Relaxed structures from a DFT study of B on C's site next to interstitial F in SiC (P63mc); 4H polytype, on the quasi-cubic site of C

They can include metastable forms, forms that only their symmetry keeps from distorting, and reference structures, such as a clean host or a free molecule. Many lattices were held, and may come from another functional. Learned potentials proposed many of the starting structures, and made any amorphous part.

A supercell with the defect (1 B, 79 C, 1 F and 80 Si atoms, charge +1, net moment 1 μB), relaxed in HSE06:
161
Lattice="-6.1558 10.6622 0 7.6948 -2.6655 -10.0772 -12.3116 -5.3311 0" pbc="T T T"
Si -6.152 -5.336 -10.073
Si -4.612 -2.666 -10.076
Si -1.533 -2.659 -10.072
Si 3.079 5.326 -10.075
F -1.528 3.106 -9.117
C -6.154 -5.339 -8.186
C -3.073 -5.331 -8.189
C -7.679 -2.666 -8.19
C -4.614 -2.674 -8.189
C -1.535 -2.657 -8.184
C 1.54 -2.673 -8.194
C 4.617 -2.678 -8.191
C -9.234 -0.004 -8.185
C -6.159 -0.001 -8.193
C -3.092 -0.012 -8.191
C 0.013 -0.009 -8.185
C 3.081 -0.004 -8.189
C -10.769 2.665 -8.188
C -7.707 2.665 -8.192
C -4.647 2.664 -8.204
C 1.573 2.667 -8.192
C -6.149 5.328 -8.188
C -3.071 5.316 -8.191
C 0.005 5.322 -8.185
B -1.541 2.59 -7.784
Si -4.612 -6.219 -7.563
Si -6.151 -3.56 -7.565
Si -3.074 -3.555 -7.565
Si -0.001 -3.556 -7.564
Si -7.693 -0.892 -7.559
Si -4.627 -0.902 -7.567
Si -1.54 -0.876 -7.553
Si 1.55 -0.903 -7.556
Si 4.616 -0.897 -7.567
Si -9.236 1.772 -7.561
Si -6.177 1.776 -7.57
Si 3.105 1.776 -7.561
Si -7.695 4.44 -7.565
Si -4.618 4.43 -7.556
Si -3.084 7.113 -7.558
Si 0.011 7.117 -7.561
Si 1.549 4.435 -7.543
Si -3.213 1.721 -7.441
Si 0.141 1.728 -7.429
Si -1.531 4.632 -7.381
C -7.705 -6.233 -5.678
C -9.227 -3.557 -5.662
C -6.157 -3.559 -5.674
C -3.076 -3.555 -5.668
C -7.693 -0.891 -5.663
C -4.619 -0.887 -5.675
C -1.538 -0.873 -5.662
C 1.539 -0.897 -5.661
C -12.313 1.77 -5.666
C -9.234 1.771 -5.667
C -6.155 1.775 -5.671
C -10.772 4.44 -5.667
C -7.694 4.44 -5.667
C -4.605 4.428 -5.664
C -6.153 7.105 -5.673
C -3.082 7.098 -5.662
C -10.77 -0.897 -5.646
C -3.113 1.753 -5.569
C 0.042 1.755 -5.562
C -1.534 4.472 -5.553
Si -6.171 -5.34 -5.073
Si -4.62 -2.658 -5.07
Si -1.534 -2.652 -5.068
Si -10.773 2.66 -5.057
Si -7.691 2.659 -5.058
Si -9.232 5.33 -5.056
Si -6.143 5.324 -5.068
Si -10.745 -2.667 -4.994
Si -7.689 -2.667 -5.042
Si -12.28 0.011 -4.994
Si -9.226 -0.002 -5.035
Si -6.154 0 -5.045
Si -3.086 -0.018 -5.008
Si 0.011 -0.02 -5.002
Si 3.078 -0.005 -5.043
Si -1.536 2.645 -4.998
Si -4.633 2.661 -5.004
Si -3.1 5.34 -4.997
Si -4.618 7.992 -5.039
Si -1.542 7.991 -5.042
C -9.239 -5.336 -3.153
C -7.692 -2.666 -3.151
C -4.621 -2.643 -3.194
C -6.152 0.002 -3.152
C -13.853 2.658 -3.154
C -10.783 2.652 -3.173
C -7.682 2.655 -3.172
C -12.342 5.316 -3.199
C -6.125 5.318 -3.193
C -7.686 8.02 -3.191
C -10.757 -2.662 -3.119
C -12.3 -0.001 -3.121
C -9.227 0 -3.144
C -3.077 -0.012 -3.129
C 0.004 -0.01 -3.124
C -4.622 2.666 -3.127
C -1.535 2.659 -3.121
C -9.233 5.333 -3.13
C -3.078 5.329 -3.125
C -4.616 7.991 -3.149
Si -9.233 3.494 -2.588
Si -10.846 6.254 -2.63
Si -7.62 6.256 -2.627
Si -10.768 -4.445 -2.509
Si -7.705 -4.444 -2.53
Si -12.303 -1.782 -2.5
Si -9.222 -1.773 -2.505
Si -6.156 -1.772 -2.529
Si -3.075 -1.786 -2.531
Si -13.845 0.888 -2.51
Si -10.763 0.885 -2.508
Si -7.687 0.885 -2.52
Si -4.615 0.884 -2.511
Si -1.536 0.879 -2.502
Si -3.077 3.55 -2.502
Si -15.389 3.551 -2.521
Si -12.316 3.55 -2.538
Si -6.154 3.555 -2.524
Si -4.609 6.22 -2.514
Si -6.148 8.884 -2.514
C -10.84 6.247 -0.775
C -7.621 6.248 -0.774
C -9.231 3.533 -0.685
Si -9.232 5.357 -0.669
C -10.77 -4.443 -0.618
C -12.306 -1.778 -0.612
C -9.223 -1.771 -0.613
C -6.15 -1.776 -0.626
C -13.845 0.888 -0.62
C -10.764 0.898 -0.615
C -7.689 0.899 -0.621
C -4.613 0.885 -0.619
C -1.537 0.882 -0.613
C -15.39 3.551 -0.625
C -12.313 3.553 -0.64
C -6.152 3.556 -0.628
C -3.074 3.551 -0.613
C -13.854 6.218 -0.631
C -4.611 6.216 -0.621
C -9.229 8.873 -0.633
C -6.154 8.881 -0.617
Si -10.766 -2.666 0.001
Si -7.69 -2.669 -0.002
Si -15.383 -0.002 0.001
Si -6.153 0 -0.005
Si -3.076 -0.008 -0.004
Si -13.854 2.663 -0.005
Si -10.782 2.676 -0.004
Si -7.684 2.677 -0.003
Si -4.613 2.662 0
Si -18.464 5.328 0
Si -15.392 5.328 -0.003
Si -12.317 5.324 -0.029
Si -6.15 5.326 -0.018
Si -10.768 7.99 -0.029
Si -7.693 7.989 -0.023
